Tetragonal Cs4Na4PoTe3 from first principles

Cs4Na4PoTe3 was built from CsNaPo (P4/nmm; itself a constructed crystal) by replacing 75% of the Po by Te in an ordered pattern.

We optimised the atoms and lattice with plane-wave HSE06 in our DFT code, keeping the symmetry. We then ran r2SCAN+SOC (our DFT code) on the result. For comparison we relaxed it with r2SCAN (our DFT code).

Computing times, on virtual CPUs of a shared AMD EPYC server
Method | k-points | One run
HSE06 (our DFT code) | 2×2×2 | 1.8 min on 2 CPUs
r2SCAN (our DFT code) | 4×4×4 | 1.7 min on 2 CPUs
r2SCAN+SOC (our DFT code) | 4×4×4 | 3.5 min on 4 CPUs
SCAN+rVV10 (VASP) | 4×4×4 | not given
B1WC (VASP) | 2×2×2 | not given
One run is the wall time to compute the 12-atom cell from scratch, at fixed geometry with those k-points, plus any analysis of its bands, orbitals and charges, which differs between methods. Semilocal runs correct the energies, forces and stresses of HSE06 (our DFT code) for a coarse k-mesh, and a single run's time leaves them out.

Spin-orbit coupling splits the 6p bands of Po by 2 eV or more, so the gaps, masses and densities of states of a method without it are rough. The HSE06 k-mesh is coarse, which can put its gap about 0.05 eV off.

The crystal is tetragonal (I4mm). Its primitive cell in fractional coordinates:
a, b, c = 7.576, 7.576, 10.176 Å; α, β, γ = 111.86°, 111.86°, 90°
Na 0.0014 0.9965 0.9979
Na 0.4965 0.5014 0.9979
Na 0.0014 0.5014 0.9979
Na 0.4965 0.9965 0.9979
Cs 0.9219 0.9219 0.3438
Cs 0.4219 0.4219 0.3438
Cs 0.5788 0.0788 0.6576
Cs 0.0805 0.5805 0.661
Te 0.15 0.15 0.7999
Te 0.65 0.65 0.7999
Te 0.3494 0.8494 0.1989
Po 0.8517 0.3517 0.2034

Property | HSE06 | r2SCAN | r2SCAN+SOC
Band gap (eV) | 2.59 | 2.40 | 1.97
Formation energy (eV/atom) | −1.121 | −1.208 | n/a
Volume per atom (Å³) | 41.38 | 41.34 | n/a
Harmonic-mean electron mass (m_e) | n/a | 0.239 | n/a
Harmonic-mean hole mass (m_e) | n/a | 0.95 | n/a

In HSE06 the gap is indirect.

At 0 K, HSE06 finds no imaginary vibration at the zone centre.